Relaxed structures from a DFT study of SiCl4 adsorbed on Si-terminated tetragonal MoSi2(112) precovered with 3.2 CH per nm²

They can include metastable forms and reference structures, such as a clean host or a free molecule. Learned potentials proposed many of the starting structures, and made any amorphous part.

A slab (C4Cl4H4Mo24Si61), relaxed in rev-vdW-DF2 with the first 48 atoms held:
97
Lattice="12.8556 0 0 -3.222 9.6417 0 0 0 27.5" pbc="T T F"
Si 3.178 3.18 6
Si 9.606 3.18 6
Si -0.039 6.394 6
Si 6.389 6.394 6
Si 3.172 9.608 6
Si 9.6 9.608 6
Si 5.609 2.397 6.673
Si 12.036 2.397 6.673
Si 2.392 5.611 6.673
Si 8.82 5.611 6.673
Si -0.825 8.825 6.673
Si 5.603 8.825 6.673
Mo 1.581 1.583 7.321
Mo 8.009 1.583 7.321
Mo 4.793 4.797 7.321
Mo 11.22 4.797 7.321
Mo 1.576 8.011 7.321
Mo 8.004 8.011 7.321
Si 3.982 0.769 7.968
Si 10.41 0.769 7.968
Si 0.765 3.983 7.968
Si 7.193 3.983 7.968
Si 3.977 7.197 7.968
Si 10.404 7.197 7.968
Si 3.196 3.199 8.641
Si 9.624 3.199 8.641
Si -0.02 6.413 8.641
Si 6.407 6.413 8.641
Si 3.191 9.627 8.641
Si 9.619 9.627 8.641
Mo 5.597 2.385 9.289
Mo 12.024 2.385 9.289
Mo 2.38 5.599 9.289
Mo 8.808 5.599 9.289
Mo -0.836 8.813 9.289
Mo 5.591 8.813 9.289
Si 1.57 1.571 9.937
Si 7.997 1.571 9.937
Si 4.781 4.785 9.937
Si 11.209 4.785 9.937
Si 1.564 7.999 9.937
Si 7.992 7.999 9.937
Si 4 0.787 10.609
Si 10.428 0.787 10.609
Si 0.784 4.001 10.609
Si 7.212 4.001 10.609
Si 3.995 7.215 10.609
Si 10.423 7.215 10.609
Mo 3.204 3.201 11.32
Mo 9.626 3.191 11.305
Mo -0.028 6.405 11.259
Mo 6.407 6.414 11.319
Mo 3.188 9.627 11.277
Mo 9.616 9.615 11.327
Si 2.392 5.622 11.846
Si 5.601 2.392 11.923
Si 12.029 2.393 11.926
Si 8.814 5.613 11.892
Si -0.832 8.807 11.921
Si 5.614 8.818 11.855
Si 1.6 1.58 12.635
Si 8.009 1.609 12.603
Si -1.603 4.824 12.579
Si 4.786 4.81 12.647
Si 1.576 8.041 12.592
Si 8.032 8.05 12.67
Mo 0.781 4.055 13.136
Mo 4.01 0.773 13.185
Mo 10.426 0.784 13.204
Mo 7.211 4.017 13.186
Mo -2.392 7.161 13.18
Mo 3.967 7.257 13.164
Si 3.019 3.254 13.888
Si 9.475 3.278 13.856
Si -0.038 6.403 13.867
Si 6.186 6.512 13.861
Si 3.105 9.622 13.912
Si 12.76 0.115 13.97
Si 2.279 5.798 14.32
Si 5.414 9.071 14.339
Si 8.924 5.664 14.411
Si 5.806 2.337 14.462
Si -0.568 2.408 14.491
Si -0.602 8.71 14.471
C 4.047 2.244 14.996
C 10.52 2.321 14.974
C 7.203 5.549 14.996
C -2.362 8.58 14.983
H 3.688 1.964 15.991
H 10.164 2.058 15.975
H 6.873 5.305 16.009
H -2.715 8.254 15.966
Cl -1.051 5.644 17.218
Cl 1.405 7.885 17.438
Cl 2.071 4.642 17.795
Si 0.701 6.109 18.151
Cl 0.383 6.269 20.155

A slab (C4Cl4H4Mo24Si61), relaxed in rev-vdW-DF2 with the first 48 atoms held:
97
Lattice="12.8556 0 0 -3.222 9.6417 0 0 0 27.5" pbc="T T F"
Si 3.178 3.18 6
Si 9.606 3.18 6
Si -0.039 6.394 6
Si 6.389 6.394 6
Si 3.172 9.608 6
Si 9.6 9.608 6
Si 5.609 2.397 6.673
Si 12.036 2.397 6.673
Si 2.392 5.611 6.673
Si 8.82 5.611 6.673
Si -0.825 8.825 6.673
Si 5.603 8.825 6.673
Mo 1.581 1.583 7.321
Mo 8.009 1.583 7.321
Mo 4.793 4.797 7.321
Mo 11.22 4.797 7.321
Mo 1.576 8.011 7.321
Mo 8.004 8.011 7.321
Si 3.982 0.769 7.968
Si 10.41 0.769 7.968
Si 0.765 3.983 7.968
Si 7.193 3.983 7.968
Si 3.977 7.197 7.968
Si 10.404 7.197 7.968
Si 3.196 3.199 8.641
Si 9.624 3.199 8.641
Si -0.02 6.413 8.641
Si 6.407 6.413 8.641
Si 3.191 9.627 8.641
Si 9.619 9.627 8.641
Mo 5.597 2.385 9.289
Mo 12.024 2.385 9.289
Mo 2.38 5.599 9.289
Mo 8.808 5.599 9.289
Mo -0.836 8.813 9.289
Mo 5.591 8.813 9.289
Si 1.57 1.571 9.937
Si 7.997 1.571 9.937
Si 4.781 4.785 9.937
Si 11.209 4.785 9.937
Si 1.564 7.999 9.937
Si 7.992 7.999 9.937
Si 4 0.787 10.609
Si 10.428 0.787 10.609
Si 0.784 4.001 10.609
Si 7.212 4.001 10.609
Si 3.995 7.215 10.609
Si 10.423 7.215 10.609
Mo 3.198 3.196 11.309
Mo 9.624 3.197 11.309
Mo -0.026 6.409 11.27
Mo 6.401 6.408 11.273
Mo 3.196 9.621 11.318
Mo 9.624 9.622 11.316
Si 2.399 5.612 11.837
Si 8.824 5.614 11.847
Si 5.594 2.403 11.921
Si 12.022 2.404 11.921
Si -0.83 8.804 11.926
Si 5.6 8.804 11.928
Si 1.586 1.579 12.62
Si 8.015 1.58 12.624
Si 4.804 4.838 12.625
Si 11.23 4.839 12.624
Si 1.598 8.038 12.614
Si 8.027 8.037 12.614
Mo 0.772 4.05 13.135
Mo 7.199 4.049 13.143
Mo 3.999 0.783 13.182
Mo 10.428 0.785 13.18
Mo 4.012 7.185 13.194
Mo 10.436 7.185 13.189
Si 2.986 3.246 13.852
Si 9.422 3.254 13.851
Si -0.072 6.404 13.884
Si 6.359 6.404 13.895
Si 6.297 0.092 13.957
Si 12.724 0.094 13.958
Si 2.246 5.788 14.293
Si 8.675 5.785 14.32
Si -0.627 2.415 14.455
Si 5.793 2.412 14.455
Si -0.589 8.728 14.487
Si 5.846 8.733 14.495
C 4.037 2.318 14.983
C 10.471 2.321 14.98
C -2.349 8.619 14.993
C 4.084 8.623 14.994
H 3.7 2.063 15.992
H 10.132 2.075 15.991
H -2.706 8.265 15.964
H 3.726 8.266 15.963
Cl -1.239 5.456 17.158
Cl 1.176 7.707 17.595
Cl 1.893 4.462 17.709
Si 0.487 5.868 18.157
Cl 0.138 5.866 20.161

A slab (C4Cl4H4Mo24Si61), relaxed in rev-vdW-DF2 with the first 48 atoms held:
97
Lattice="12.8556 0 0 -3.222 9.6417 0 0 0 27.5" pbc="T T F"
Si 3.178 3.18 6
Si 9.606 3.18 6
Si -0.039 6.394 6
Si 6.389 6.394 6
Si 3.172 9.608 6
Si 9.6 9.608 6
Si 5.609 2.397 6.673
Si 12.036 2.397 6.673
Si 2.392 5.611 6.673
Si 8.82 5.611 6.673
Si -0.825 8.825 6.673
Si 5.603 8.825 6.673
Mo 1.581 1.583 7.321
Mo 8.009 1.583 7.321
Mo 4.793 4.797 7.321
Mo 11.22 4.797 7.321
Mo 1.576 8.011 7.321
Mo 8.004 8.011 7.321
Si 3.982 0.769 7.968
Si 10.41 0.769 7.968
Si 0.765 3.983 7.968
Si 7.193 3.983 7.968
Si 3.977 7.197 7.968
Si 10.404 7.197 7.968
Si 3.196 3.199 8.641
Si 9.624 3.199 8.641
Si -0.02 6.413 8.641
Si 6.407 6.413 8.641
Si 3.191 9.627 8.641
Si 9.619 9.627 8.641
Mo 5.597 2.385 9.289
Mo 12.024 2.385 9.289
Mo 2.38 5.599 9.289
Mo 8.808 5.599 9.289
Mo -0.836 8.813 9.289
Mo 5.591 8.813 9.289
Si 1.57 1.571 9.937
Si 7.997 1.571 9.937
Si 4.781 4.785 9.937
Si 11.209 4.785 9.937
Si 1.564 7.999 9.937
Si 7.992 7.999 9.937
Si 4 0.787 10.609
Si 10.428 0.787 10.609
Si 0.784 4.001 10.609
Si 7.212 4.001 10.609
Si 3.995 7.215 10.609
Si 10.423 7.215 10.609
Mo 3.198 3.185 11.329
Mo 9.624 3.2 11.282
Mo -0.014 6.409 11.3
Mo 6.412 6.414 11.314
Mo 3.182 9.617 11.263
Mo 9.604 9.629 11.313
Si -0.816 8.834 11.842
Si 5.601 8.832 11.837
Si 5.608 2.374 11.919
Si 12.033 2.382 11.921
Si 2.389 5.612 11.921
Si 8.801 5.613 11.917
Si 8.035 1.609 12.598
Si 4.814 4.788 12.629
Si 11.226 4.816 12.561
Si 1.597 8.039 12.615
Si 8.009 8.04 12.647
Si 1.574 1.609 12.696
Mo 3.993 7.258 13.144
Mo 4.038 0.744 13.182
Mo 10.4 0.812 13.196
Mo 0.774 4.011 13.184
Mo 7.235 3.983 13.183
Mo 10.416 7.23 13.154
Si -0.195 6.472 13.844
Si 9.591 3.191 13.926
Si 6.238 6.469 13.873
Si 9.669 9.508 13.92
Si 3.16 9.618 13.87
Si 3.073 3.298 13.967
Si -0.844 8.919 14.316
Si 5.471 8.999 14.296
Si 9.032 5.544 14.444
Si 5.846 2.296 14.469
Si 11.923 2.636 14.474
Si 2.592 5.612 14.457
C 11.831 0.877 14.996
C 4.088 2.174 14.986
C 0.834 5.527 14.983
C 7.272 5.475 14.982
H 11.462 0.518 15.961
H 3.744 1.813 15.959
H 6.92 5.211 15.984
H 0.488 5.299 15.996
Cl 8.167 1.831 17.263
Cl 2.579 9.125 17.375
Cl 5.784 8.286 17.726
Si 7.602 0.072 18.126
Cl 7.447 0.32 20.139

A slab (C4Cl4H4Mo24Si61), relaxed in rev-vdW-DF2 with the first 48 atoms held:
97
Lattice="12.8556 0 0 -3.222 9.6417 0 0 0 27.5" pbc="T T F"
Si 3.178 3.18 6
Si 9.606 3.18 6
Si -0.039 6.394 6
Si 6.389 6.394 6
Si 3.172 9.608 6
Si 9.6 9.608 6
Si 5.609 2.397 6.673
Si 12.036 2.397 6.673
Si 2.392 5.611 6.673
Si 8.82 5.611 6.673
Si -0.825 8.825 6.673
Si 5.603 8.825 6.673
Mo 1.581 1.583 7.321
Mo 8.009 1.583 7.321
Mo 4.793 4.797 7.321
Mo 11.22 4.797 7.321
Mo 1.576 8.011 7.321
Mo 8.004 8.011 7.321
Si 3.982 0.769 7.968
Si 10.41 0.769 7.968
Si 0.765 3.983 7.968
Si 7.193 3.983 7.968
Si 3.977 7.197 7.968
Si 10.404 7.197 7.968
Si 3.196 3.199 8.641
Si 9.624 3.199 8.641
Si -0.02 6.413 8.641
Si 6.407 6.413 8.641
Si 3.191 9.627 8.641
Si 9.619 9.627 8.641
Mo 5.597 2.385 9.289
Mo 12.024 2.385 9.289
Mo 2.38 5.599 9.289
Mo 8.808 5.599 9.289
Mo -0.836 8.813 9.289
Mo 5.591 8.813 9.289
Si 1.57 1.571 9.937
Si 7.997 1.571 9.937
Si 4.781 4.785 9.937
Si 11.209 4.785 9.937
Si 1.564 7.999 9.937
Si 7.992 7.999 9.937
Si 4 0.787 10.609
Si 10.428 0.787 10.609
Si 0.784 4.001 10.609
Si 7.212 4.001 10.609
Si 3.995 7.215 10.609
Si 10.423 7.215 10.609
Mo 3.199 3.185 11.329
Mo 9.624 3.2 11.282
Mo -0.014 6.409 11.3
Mo 6.412 6.414 11.314
Mo 3.182 9.618 11.263
Mo 9.604 9.629 11.313
Si -0.816 8.834 11.841
Si 5.601 8.832 11.836
Si 5.608 2.374 11.919
Si 12.034 2.382 11.921
Si 2.389 5.611 11.921
Si 8.802 5.613 11.917
Si 8.035 1.609 12.598
Si 4.814 4.788 12.629
Si 11.227 4.816 12.561
Si 1.598 8.039 12.615
Si 8.009 8.04 12.647
Si 1.574 1.608 12.697
Mo 3.993 7.258 13.144
Mo 4.038 0.744 13.183
Mo 10.4 0.812 13.195
Mo 0.774 4.011 13.184
Mo 7.235 3.984 13.183
Mo 10.416 7.23 13.154
Si -0.195 6.471 13.844
Si 9.591 3.191 13.925
Si 6.238 6.468 13.873
Si 9.669 9.508 13.921
Si 3.16 9.618 13.872
Si 3.074 3.298 13.967
Si -0.845 8.92 14.315
Si 5.472 8.999 14.294
Si 9.032 5.544 14.444
Si 5.847 2.296 14.471
Si 11.922 2.636 14.473
Si 2.592 5.612 14.457
C 11.831 0.877 14.996
C 4.089 2.174 14.986
C 0.834 5.526 14.983
C 7.273 5.475 14.982
H 11.461 0.518 15.961
H 3.745 1.813 15.96
H 6.92 5.211 15.984
H 0.489 5.298 15.996
Cl 8.253 1.887 17.239
Cl 2.69 9.163 17.419
Cl 5.907 8.354 17.715
Si 7.721 0.132 18.129
Cl 7.607 0.394 20.143

A slab (C4Cl4H4Mo24Si61), relaxed in rev-vdW-DF2 with the first 48 atoms held:
97
Lattice="12.8556 0 0 -3.222 9.6417 0 0 0 27.5" pbc="T T F"
Si 3.178 3.18 6
Si 9.606 3.18 6
Si -0.039 6.394 6
Si 6.389 6.394 6
Si 3.172 9.608 6
Si 9.6 9.608 6
Si 5.609 2.397 6.673
Si 12.036 2.397 6.673
Si 2.392 5.611 6.673
Si 8.82 5.611 6.673
Si -0.825 8.825 6.673
Si 5.603 8.825 6.673
Mo 1.581 1.583 7.321
Mo 8.009 1.583 7.321
Mo 4.793 4.797 7.321
Mo 11.22 4.797 7.321
Mo 1.576 8.011 7.321
Mo 8.004 8.011 7.321
Si 3.982 0.769 7.968
Si 10.41 0.769 7.968
Si 0.765 3.983 7.968
Si 7.193 3.983 7.968
Si 3.977 7.197 7.968
Si 10.404 7.197 7.968
Si 3.196 3.199 8.641
Si 9.624 3.199 8.641
Si -0.02 6.413 8.641
Si 6.407 6.413 8.641
Si 3.191 9.627 8.641
Si 9.619 9.627 8.641
Mo 5.597 2.385 9.289
Mo 12.024 2.385 9.289
Mo 2.38 5.599 9.289
Mo 8.808 5.599 9.289
Mo -0.836 8.813 9.289
Mo 5.591 8.813 9.289
Si 1.57 1.571 9.937
Si 7.997 1.571 9.937
Si 4.781 4.785 9.937
Si 11.209 4.785 9.937
Si 1.564 7.999 9.937
Si 7.992 7.999 9.937
Si 4 0.787 10.609
Si 10.428 0.787 10.609
Si 0.784 4.001 10.609
Si 7.212 4.001 10.609
Si 3.995 7.215 10.609
Si 10.423 7.215 10.609
Mo 3.198 3.196 11.31
Mo 9.624 3.197 11.309
Mo -0.026 6.409 11.27
Mo 6.402 6.408 11.273
Mo 3.197 9.621 11.318
Mo 9.624 9.622 11.316
Si 2.4 5.612 11.835
Si 8.824 5.614 11.847
Si 5.594 2.403 11.921
Si 12.022 2.404 11.92
Si -0.83 8.804 11.925
Si 5.601 8.804 11.928
Si 1.586 1.579 12.62
Si 8.015 1.58 12.624
Si 4.804 4.838 12.625
Si 11.23 4.839 12.624
Si 1.598 8.038 12.614
Si 8.027 8.037 12.615
Mo 0.772 4.05 13.135
Mo 7.199 4.049 13.143
Mo 3.999 0.782 13.182
Mo 10.428 0.785 13.18
Mo 4.012 7.185 13.194
Mo 10.436 7.184 13.189
Si 2.986 3.247 13.852
Si 9.422 3.254 13.851
Si -0.072 6.404 13.885
Si 6.359 6.404 13.895
Si 6.297 0.092 13.957
Si 12.724 0.095 13.959
Si 2.246 5.791 14.289
Si 8.675 5.784 14.32
Si -0.626 2.415 14.455
Si 5.793 2.411 14.455
Si -0.59 8.729 14.484
Si 5.847 8.734 14.494
C 4.037 2.318 14.983
C 10.472 2.323 14.981
C -2.349 8.619 14.993
C 4.085 8.623 14.993
H 3.698 2.064 15.993
H 10.133 2.074 15.991
H -2.706 8.266 15.965
H 3.727 8.267 15.964
Cl -1.118 5.497 17.19
Cl 1.171 7.889 17.567
Cl 2.073 4.692 17.717
Si 0.592 6.022 18.162
Cl 0.267 6.027 20.171

A slab (C4H4Mo24Si60), relaxed in rev-vdW-DF2 with the first 48 atoms held:
92
Lattice="12.8556 0 0 -3.222 9.6417 0 0 0 27.5" pbc="T T F"
Si 3.178 3.18 6
Si 9.606 3.18 6
Si -0.039 6.394 6
Si 6.389 6.394 6
Si 3.172 9.608 6
Si 9.6 9.608 6
Si 5.609 2.397 6.673
Si 12.036 2.397 6.673
Si 2.392 5.611 6.673
Si 8.82 5.611 6.673
Si -0.825 8.825 6.673
Si 5.603 8.825 6.673
Mo 1.581 1.583 7.321
Mo 8.009 1.583 7.321
Mo 4.793 4.797 7.321
Mo 11.22 4.797 7.321
Mo 1.576 8.011 7.321
Mo 8.004 8.011 7.321
Si 3.982 0.769 7.968
Si 10.41 0.769 7.968
Si 0.765 3.983 7.968
Si 7.193 3.983 7.968
Si 3.977 7.197 7.968
Si 10.404 7.197 7.968
Si 3.196 3.199 8.641
Si 9.624 3.199 8.641
Si -0.02 6.413 8.641
Si 6.407 6.413 8.641
Si 3.191 9.627 8.641
Si 9.619 9.627 8.641
Mo 5.597 2.385 9.289
Mo 12.024 2.385 9.289
Mo 2.38 5.599 9.289
Mo 8.808 5.599 9.289
Mo -0.836 8.813 9.289
Mo 5.591 8.813 9.289
Si 1.57 1.571 9.937
Si 7.997 1.571 9.937
Si 4.781 4.785 9.937
Si 11.209 4.785 9.937
Si 1.564 7.999 9.937
Si 7.992 7.999 9.937
Si 4 0.787 10.609
Si 10.428 0.787 10.609
Si 0.784 4.001 10.609
Si 7.212 4.001 10.609
Si 3.995 7.215 10.609
Si 10.423 7.215 10.609
Mo 3.199 3.184 11.33
Mo 9.624 3.2 11.281
Mo -0.014 6.409 11.299
Mo 6.411 6.414 11.313
Mo 3.183 9.617 11.264
Mo 9.604 9.629 11.312
Si -0.815 8.833 11.838
Si 5.61 2.374 11.921
Si 12.032 2.381 11.919
Si 2.389 5.612 11.919
Si 8.801 5.613 11.915
Si 5.598 8.836 11.851
Si 8.037 1.607 12.598
Si 4.815 4.789 12.631
Si 11.226 4.816 12.56
Si 1.599 8.04 12.617
Si 8.008 8.041 12.644
Si 1.573 1.608 12.694
Mo 3.993 7.258 13.148
Mo 4.038 0.744 13.184
Mo 10.398 0.812 13.198
Mo 0.774 4.01 13.182
Mo 7.235 3.984 13.184
Mo 10.417 7.231 13.151
Si -0.195 6.468 13.841
Si 9.591 3.192 13.925
Si 6.244 6.478 13.87
Si 9.668 9.508 13.916
Si 3.166 9.62 13.873
Si 3.072 3.293 13.963
Si -0.845 8.918 14.307
Si 5.472 8.991 14.336
Si 9.032 5.545 14.438
Si 5.849 2.298 14.477
Si 11.923 2.634 14.467
Si 2.59 5.606 14.453
C 11.838 0.878 14.995
C 4.088 2.173 14.984
C 0.835 5.524 14.981
C 7.274 5.478 14.975
H 11.477 0.52 15.963
H 3.741 1.815 15.957
H 6.924 5.223 15.979
H 0.491 5.3 15.995
